Relaxed surfaces of Nb2N3 (P-4m2)

Miller indices refer to the conventional cell with roughly a = 3.0 Å, c = 5.8 Å. A slab's termination, or an adsorbate's site, needn't be the most stable one. Unless it was free, the lattice is the bulk crystal's, which may come from another functional.

A (001) slab (6 N and 4 Nb atoms), relaxed in RPBE:
10
Lattice="2.9971 0 0 0 2.9971 0 0 0 24.8351" pbc="T T F"
N 1.499 0 7.365
Nb 0 1.499 7.987
N 1.499 1.499 9.493
Nb 1.499 0 10.994
N 0 1.499 11.581
N 1.499 0 13.254
Nb 0 1.499 13.841
N 1.499 1.499 15.342
Nb 1.499 0 16.848
N 0 1.499 17.47

A (001) slab with O added as an adsorbate (30 N, 20 Nb and 1 O atoms), relaxed in RPBE with the first 25 atoms held:
51
Lattice="2.9971 5.9942 0 -5.9942 2.9971 0 0 0 24.8351" pbc="T T F"
N -4.496 2.997 6.115
N -1.499 2.997 6.115
N 1.499 2.997 6.115
N -1.499 5.994 6.115
N 1.499 5.994 6.115
Nb -2.997 1.499 6.737
Nb 0 1.499 6.737
Nb -2.997 4.496 6.737
Nb 0 4.496 6.737
Nb -2.997 7.493 6.737
N -1.499 1.499 8.243
N -4.496 4.496 8.243
N -1.499 4.496 8.243
N 1.499 4.496 8.243
N -1.499 7.493 8.243
Nb -4.496 2.997 9.744
Nb -1.499 2.997 9.744
Nb 1.499 2.997 9.744
Nb -1.499 5.994 9.744
Nb 1.499 5.994 9.744
N -2.997 1.499 10.331
N 0 1.499 10.331
N -2.997 4.496 10.331
N 0 4.496 10.331
N -2.997 7.493 10.331
N -4.494 2.999 12.023
N -1.505 3 12.029
N 1.496 3.013 11.961
N -1.494 5.963 11.958
N 1.5 6.007 12.024
Nb 0.006 1.533 12.616
Nb -3.017 4.517 12.607
Nb -0.006 4.489 12.587
Nb -2.975 7.474 12.575
Nb 0.002 7.468 12.594
N -1.454 7.314 14.029
N -1.541 4.472 14.146
N 1.54 4.518 14.09
N -4.531 4.617 14.084
N -1.503 1.5 14.157
Nb 1.493 2.988 15.556
Nb -1.49 6.128 15.588
Nb -1.574 3.002 15.677
Nb 1.573 5.964 15.659
N 0.051 4.81 16.228
N -3.014 1.748 16.309
N -2.98 7.708 16.277
N -0.029 1.8 16.385
N -3.006 4.748 16.364
Nb -4.48 3.207 16.898
O -4.489 3.171 18.605

A (001) slab (30 N and 20 Nb atoms), relaxed in RPBE with the first 25 atoms held:
50
Lattice="2.9971 5.9942 0 -5.9942 2.9971 0 0 0 24.8351" pbc="T T F"
N -4.496 2.997 6.115
N -1.499 2.997 6.115
N 1.499 2.997 6.115
N -1.499 5.994 6.115
N 1.499 5.994 6.115
Nb -2.997 1.499 6.737
Nb 0 1.499 6.737
Nb -2.997 4.496 6.737
Nb 0 4.496 6.737
Nb -2.997 7.493 6.737
N -1.499 1.499 8.243
N -4.496 4.496 8.243
N -1.499 4.496 8.243
N 1.499 4.496 8.243
N -1.499 7.493 8.243
Nb -4.496 2.997 9.744
Nb -1.499 2.997 9.744
Nb 1.499 2.997 9.744
Nb -1.499 5.994 9.744
Nb 1.499 5.994 9.744
N -2.997 1.499 10.331
N 0 1.499 10.331
N -2.997 4.496 10.331
N 0 4.496 10.331
N -2.997 7.493 10.331
N -4.496 3 12.002
N -1.499 3 12.001
N 1.499 3 12.001
N -1.498 5.997 12.002
N 1.499 5.997 12.001
Nb -2.997 1.502 12.59
Nb 0 1.502 12.589
Nb -2.998 4.499 12.59
Nb 0 4.499 12.59
Nb -2.996 7.496 12.59
N -1.497 1.507 14.089
N -4.496 4.502 14.089
N -1.499 4.502 14.088
N 1.498 4.504 14.088
N -1.499 7.502 14.089
Nb -4.496 3.011 15.594
Nb -1.498 3.012 15.593
Nb 1.499 3.012 15.592
Nb -1.5 6.008 15.593
Nb 1.497 6.01 15.593
N -0.002 1.49 16.218
N -2.996 4.487 16.217
N 0 4.489 16.216
N -2.998 7.482 16.217
N 0 7.484 16.217
